Relaxed structures from a DFT study of Co(PF3)4 adsorbed on Al/Co-terminated CoAl(110)

They can include metastable forms and reference structures, such as a clean host or a free molecule. Learned potentials proposed many of the starting structures, and made any amorphous part.

A slab (Al56Co57F12P4), relaxed in rev-vdW-DF2 with the first 56 atoms held:
129
Lattice="13.9062 0 0 -4.6354 11.472 0 0 0 25" pbc="T T F"
Al 0 0 6
Al 6.953 0 6
Co 4.635 0.819 6
Co 11.589 0.819 6
Al 2.318 1.639 6
Al 9.271 1.639 6
Co 0 2.458 6
Co 6.953 2.458 6
Al 4.635 3.278 6
Al 11.589 3.278 6
Co 2.318 4.097 6
Co 9.271 4.097 6
Al 0 4.917 6
Al 6.953 4.917 6
Co -2.318 5.736 6
Co 4.635 5.736 6
Al 2.318 6.555 6
Al 9.271 6.555 6
Co 0 7.375 6
Co 6.953 7.375 6
Al -2.318 8.194 6
Al 4.635 8.194 6
Co 2.318 9.014 6
Co 9.271 9.014 6
Al 0 9.833 6
Al 6.953 9.833 6
Co -2.318 10.653 6
Co 4.635 10.653 6
Al 3.477 0 8.007
Al 10.43 0 8.007
Co 1.159 0.819 8.007
Co 8.112 0.819 8.007
Al 5.794 1.639 8.007
Al 12.747 1.639 8.007
Co 3.477 2.458 8.007
Co 10.43 2.458 8.007
Al 1.159 3.278 8.007
Al 8.112 3.278 8.007
Co -1.159 4.097 8.007
Co 5.794 4.097 8.007
Al 3.477 4.917 8.007
Al 10.43 4.917 8.007
Co 1.159 5.736 8.007
Co 8.112 5.736 8.007
Al -1.159 6.555 8.007
Al 5.794 6.555 8.007
Co 3.477 7.375 8.007
Co 10.43 7.375 8.007
Al 1.159 8.194 8.007
Al 8.112 8.194 8.007
Co -1.159 9.014 8.007
Co 5.794 9.014 8.007
Al -3.477 9.833 8.007
Al 3.477 9.833 8.007
Co 1.159 10.653 8.007
Co 8.112 10.653 8.007
Al -0.001 0.001 9.995
Co 4.665 0.809 10.027
Co 11.578 0.831 9.991
Al 2.319 1.65 10.01
Al 9.262 1.633 10.03
Co 6.954 2.427 10.028
Co 0 2.461 9.988
Al 4.636 3.278 9.998
Al 11.593 3.281 10.015
Co 2.317 4.099 9.99
Co 9.278 4.086 9.988
Al 0.004 4.916 9.997
Al 6.946 4.92 10.011
Co -2.317 5.737 9.978
Co 4.635 5.735 9.988
Al 2.322 6.551 10.011
Al 9.268 6.557 9.996
Co -0.011 7.388 9.988
Co 6.955 7.373 9.989
Al -2.323 8.194 10.014
Al 4.636 8.191 10
Co 2.318 9.043 10.032
Co 9.27 9.012 9.986
Al 0.009 9.839 10.03
Al 6.952 9.825 10.008
Co -2.308 10.645 9.99
Co 4.607 10.661 10.032
Al 6.953 0 10.09
Co 1.138 0.813 11.92
Co 3.508 2.494 11.926
Co -1.131 4.106 11.92
Co 5.751 4.08 11.926
Co 1.141 5.707 11.927
Co 8.13 5.764 11.924
Co 3.51 7.382 11.924
Co 10.403 7.37 11.919
Co 5.774 8.983 11.924
Co 8.13 10.66 11.922
Al 3.421 0.086 12.042
Co 10.427 2.456 11.956
Al 8.051 3.365 12.04
Al 1.203 8.108 12.044
Co -1.158 9.02 11.955
Al 5.853 11.403 12.046
Al 12.764 1.637 12.091
Al 1.181 3.262 12.135
Al 3.461 4.94 12.142
Al 10.436 4.938 12.077
Al -1.164 6.54 12.084
Al 5.809 6.526 12.127
Al 8.095 8.209 12.134
Al -3.498 9.838 12.085
Co 8.222 0.905 12.208
Al 5.8 1.631 12.239
Al 3.467 9.845 12.199
Co 1.044 10.575 12.208
F 10.226 2.403 13.98
F -1.023 9.164 13.98
P 8.766 1.4 14.195
P 0.4 10.219 14.195
Co 2.469 11.258 14.246
F 8.139 2.689 14.927
F -0.615 11.234 14.925
F 3.196 8.179 15.102
F 5.138 9.559 15.099
P 3.564 9.718 15.222
F 9.621 0.775 15.403
F 0.709 9.21 15.407
F 5.515 2.025 15.909
P 6.426 0.741 16.007
F 3.519 9.785 16.805
F 7.474 1.278 17.052
F 0.936 11.401 17.051

A slab (Al56Co57F12P4), relaxed in rev-vdW-DF2 with the first 56 atoms held:
129
Lattice="13.9062 0 0 -4.6354 11.472 0 0 0 25" pbc="T T F"
Al 0 0 6
Al 6.953 0 6
Co 4.635 0.819 6
Co 11.589 0.819 6
Al 2.318 1.639 6
Al 9.271 1.639 6
Co 0 2.458 6
Co 6.953 2.458 6
Al 4.635 3.278 6
Al 11.589 3.278 6
Co 2.318 4.097 6
Co 9.271 4.097 6
Al 0 4.917 6
Al 6.953 4.917 6
Co -2.318 5.736 6
Co 4.635 5.736 6
Al 2.318 6.555 6
Al 9.271 6.555 6
Co 0 7.375 6
Co 6.953 7.375 6
Al -2.318 8.194 6
Al 4.635 8.194 6
Co 2.318 9.014 6
Co 9.271 9.014 6
Al 0 9.833 6
Al 6.953 9.833 6
Co -2.318 10.653 6
Co 4.635 10.653 6
Al 3.477 0 8.007
Al 10.43 0 8.007
Co 1.159 0.819 8.007
Co 8.112 0.819 8.007
Al 5.794 1.639 8.007
Al 12.747 1.639 8.007
Co 3.477 2.458 8.007
Co 10.43 2.458 8.007
Al 1.159 3.278 8.007
Al 8.112 3.278 8.007
Co -1.159 4.097 8.007
Co 5.794 4.097 8.007
Al 3.477 4.917 8.007
Al 10.43 4.917 8.007
Co 1.159 5.736 8.007
Co 8.112 5.736 8.007
Al -1.159 6.555 8.007
Al 5.794 6.555 8.007
Co 3.477 7.375 8.007
Co 10.43 7.375 8.007
Al 1.159 8.194 8.007
Al 8.112 8.194 8.007
Co -1.159 9.014 8.007
Co 5.794 9.014 8.007
Al -3.477 9.833 8.007
Al 3.477 9.833 8.007
Co 1.159 10.653 8.007
Co 8.112 10.653 8.007
Al -0.001 0.001 9.995
Co 4.665 0.809 10.027
Co 11.578 0.831 9.99
Al 2.319 1.649 10.01
Al 9.262 1.632 10.03
Co 6.954 2.427 10.027
Co 0 2.461 9.988
Al 4.636 3.278 9.999
Al 11.593 3.28 10.015
Co 2.317 4.098 9.99
Co 9.278 4.086 9.989
Al 0.004 4.916 9.997
Al 6.946 4.92 10.011
Co -2.317 5.737 9.978
Co 4.635 5.734 9.988
Al 2.322 6.551 10.011
Al 9.268 6.557 9.996
Co -0.011 7.388 9.988
Co 6.955 7.373 9.989
Al -2.322 8.194 10.015
Al 4.637 8.191 10
Co 2.318 9.042 10.033
Co 9.271 9.012 9.986
Al 0.009 9.839 10.03
Al 6.953 9.825 10.008
Co -2.308 10.645 9.99
Co 4.608 10.661 10.032
Al 6.953 -0.001 10.09
Co 1.139 0.812 11.92
Co 3.507 2.494 11.926
Co -1.131 4.105 11.92
Co 5.751 4.08 11.927
Co 1.141 5.706 11.927
Co 8.131 5.763 11.924
Co 3.51 7.38 11.924
Co 10.404 7.37 11.919
Co 5.777 8.983 11.924
Co 8.131 10.659 11.922
Al 3.422 0.086 12.043
Co 10.428 2.453 11.956
Al 8.051 3.364 12.041
Al 1.202 8.107 12.043
Co -1.156 9.018 11.956
Al 5.853 11.403 12.045
Al 12.765 1.636 12.092
Al 1.18 3.261 12.136
Al 3.461 4.939 12.142
Al 10.437 4.937 12.077
Al -1.164 6.539 12.085
Al 5.81 6.526 12.126
Al 8.096 8.208 12.134
Al -3.497 9.838 12.085
Co 8.22 0.904 12.209
Al 5.8 1.632 12.235
Al 3.468 9.843 12.195
Co 1.046 10.576 12.209
F 10.214 2.421 13.979
F -1.035 9.181 13.98
P 8.771 1.389 14.194
P 0.408 10.211 14.195
Co 2.489 11.23 14.249
F 8.137 2.659 14.953
F -0.585 11.226 14.951
F 3.219 8.146 15.076
F 5.163 9.527 15.074
P 3.588 9.684 15.204
F 9.651 0.754 15.378
F 0.72 9.174 15.383
P 6.463 0.689 16.031
F 5.551 1.973 15.965
F 3.552 9.737 16.788
F 7.524 1.209 17.071
F 0.987 11.331 17.071

A slab (Al56Co57F12P4), relaxed in rev-vdW-DF2 with the first 56 atoms held:
129
Lattice="13.9062 0 0 -4.6354 11.472 0 0 0 25" pbc="T T F"
Al 0 0 6
Al 6.953 0 6
Co 4.635 0.819 6
Co 11.589 0.819 6
Al 2.318 1.639 6
Al 9.271 1.639 6
Co 0 2.458 6
Co 6.953 2.458 6
Al 4.635 3.278 6
Al 11.589 3.278 6
Co 2.318 4.097 6
Co 9.271 4.097 6
Al 0 4.917 6
Al 6.953 4.917 6
Co -2.318 5.736 6
Co 4.635 5.736 6
Al 2.318 6.555 6
Al 9.271 6.555 6
Co 0 7.375 6
Co 6.953 7.375 6
Al -2.318 8.194 6
Al 4.635 8.194 6
Co 2.318 9.014 6
Co 9.271 9.014 6
Al 0 9.833 6
Al 6.953 9.833 6
Co -2.318 10.653 6
Co 4.635 10.653 6
Al 3.477 0 8.007
Al 10.43 0 8.007
Co 1.159 0.819 8.007
Co 8.112 0.819 8.007
Al 5.794 1.639 8.007
Al 12.747 1.639 8.007
Co 3.477 2.458 8.007
Co 10.43 2.458 8.007
Al 1.159 3.278 8.007
Al 8.112 3.278 8.007
Co -1.159 4.097 8.007
Co 5.794 4.097 8.007
Al 3.477 4.917 8.007
Al 10.43 4.917 8.007
Co 1.159 5.736 8.007
Co 8.112 5.736 8.007
Al -1.159 6.555 8.007
Al 5.794 6.555 8.007
Co 3.477 7.375 8.007
Co 10.43 7.375 8.007
Al 1.159 8.194 8.007
Al 8.112 8.194 8.007
Co -1.159 9.014 8.007
Co 5.794 9.014 8.007
Al -3.477 9.833 8.007
Al 3.477 9.833 8.007
Co 1.159 10.653 8.007
Co 8.112 10.653 8.007
Al -0.001 0 9.997
Co 4.66 0.809 10.032
Co 11.585 0.817 9.989
Al 2.318 1.647 10.01
Al 9.259 1.631 10.023
Co 6.959 2.439 10.037
Co 0.002 2.457 9.988
Al 4.637 3.28 9.999
Al 11.597 3.28 9.998
Co 2.318 4.097 9.99
Co 9.269 4.091 10.002
Al 0.002 4.911 9.998
Al 6.95 4.919 10.013
Co -2.316 5.738 9.977
Co 4.637 5.738 9.986
Al 2.325 6.549 10.01
Al 9.271 6.558 9.991
Co -0.009 7.384 9.988
Co 6.954 7.376 9.986
Al -2.323 8.193 10.013
Al 4.638 8.196 10
Co 2.318 9.041 10.03
Co 9.268 9.014 9.984
Al 0.007 9.838 10.034
Al 6.949 9.827 10.01
Co -2.309 10.644 9.991
Co 4.608 10.66 10.022
Al 2.312 11.471 10.082
Co 1.139 0.811 11.922
Co 3.502 2.488 11.926
Co 10.458 2.455 11.89
Co -1.14 4.09 11.925
Co 5.77 4.079 11.92
Co 1.143 5.697 11.922
Co 8.134 5.777 11.913
Co 3.518 7.391 11.921
Co 10.403 7.369 11.915
Co 5.768 8.998 11.927
Co 8.123 10.66 11.925
Al 1.212 8.097 12.034
Co -1.156 8.997 11.956
Al 3.417 0.071 12.054
Co 8.18 0.866 12.136
Al 12.764 1.641 12.111
Al 1.176 3.257 12.137
Al 8.093 3.36 12.129
Al 3.471 4.941 12.13
Al 10.455 4.93 12.085
Al -1.165 6.526 12.084
Al 5.812 6.534 12.128
Al 8.091 8.213 12.132
Al -3.501 9.836 12.082
Al 5.834 11.424 12.07
Al 5.805 1.623 12.204
Al 3.471 9.854 12.235
Co 1.025 10.553 12.229
F -1.055 9.169 14.018
F 8.604 3.138 14.106
Co 6.967 0.071 14.238
P 0.487 9.97 14.18
P 8.618 1.419 14.31
F 10.219 1.16 14.431
F 1.062 8.605 14.813
F 4.233 1.631 15.21
F 3.671 8.757 15.263
P 5.794 1.434 15.406
F 6.158 2.974 15.444
F -0.146 10.54 15.544
P 3.247 10.241 15.628
F 8.611 1.773 15.904
F 4.63 10.648 16.274
F 5.781 1.195 16.963
F 2.479 9.924 16.966
